Relaxed structures: P-31m PbSb2O6(11-20) on P42/mnm TiO2(101)

1 cell of PbSb2O6(11-20) on 2 of TiO2(101), with [0001] along [10-1]; the film is strained by +2.0% and −0.3% in the plane and −0.3% along its normal. The learned potential PET-MAD placed the film on the substrate, for up to three pairs of terminations. DFT then relaxed up to 6 Å on each side of the interface, with the rest of the substrate held and the rest of the film rigid, and the same atoms of each slab alone.

The strained slab of P-31m PbSb2O6(11-20) alone (42 O, 7 Pb and 14 Sb atoms), relaxed in r2SCAN+rVV10:
63
Lattice="0 5.4581 0 -9.175 0 0 0 0 32" pbc="T T F"
O -7.363 2.766 6.988
O -3.934 2.767 6.988
O -1.061 2.25 7.584
Pb -5.648 1.491 7.82
Sb -8.716 3.403 8.099
Sb -2.581 3.403 8.1
O -1.061 4.695 8.26
O -7.578 4.752 9.061
O -3.72 4.753 9.061
O -8.51 2.478 9.822
O -2.787 2.478 9.823
O -5.649 2.647 9.945
Pb -1.061 0.859 10.646
Sb -7.191 3.716 10.695
Sb -4.106 3.716 10.696
O -5.649 4.814 11.31
O -8.515 4.777 11.736
O -2.781 4.777 11.735
O -7.332 2.587 12.343
O -3.964 2.587 12.343
O -1.062 2.515 12.708
Pb -5.649 0.897 13.357
Sb -8.706 3.627 13.352
Sb -2.589 3.627 13.352
O -1.06 4.738 13.998
O -7.38 4.739 14.354
O -3.911 4.74 14.354
O -8.501 2.516 14.998
O -2.798 2.515 14.998
O -5.649 2.515 15.356
Pb -1.062 0.897 16.005
Sb -7.177 3.627 16
Sb -4.119 3.627 16.001
O -5.647 4.738 16.646
O -8.498 4.74 17.003
O -2.793 4.739 17.002
O -7.386 2.515 17.646
O -3.914 2.516 17.647
O -1.062 2.515 18.005
Sb -8.706 3.627 18.649
Sb -2.589 3.627 18.649
Pb -5.649 0.897 18.654
O -1.06 4.738 19.295
O -7.38 4.739 19.651
O -3.911 4.74 19.651
O -8.497 2.507 20.275
O -2.799 2.505 20.276
O -5.647 2.522 20.667
Pb -1.06 0.955 21.341
Sb -7.191 3.605 21.308
Sb -4.103 3.604 21.309
O -5.648 4.692 22.041
O -8.516 4.829 22.195
O -2.778 4.831 22.196
O -7.553 2.557 22.948
O -3.74 2.559 22.95
O -1.059 2.606 23.741
Sb -8.71 3.895 23.922
Sb -2.583 3.896 23.922
Pb -5.644 0.388 24.208
O -1.06 5.038 24.472
O -7.362 4.545 25.04
O -3.933 4.537 25.044
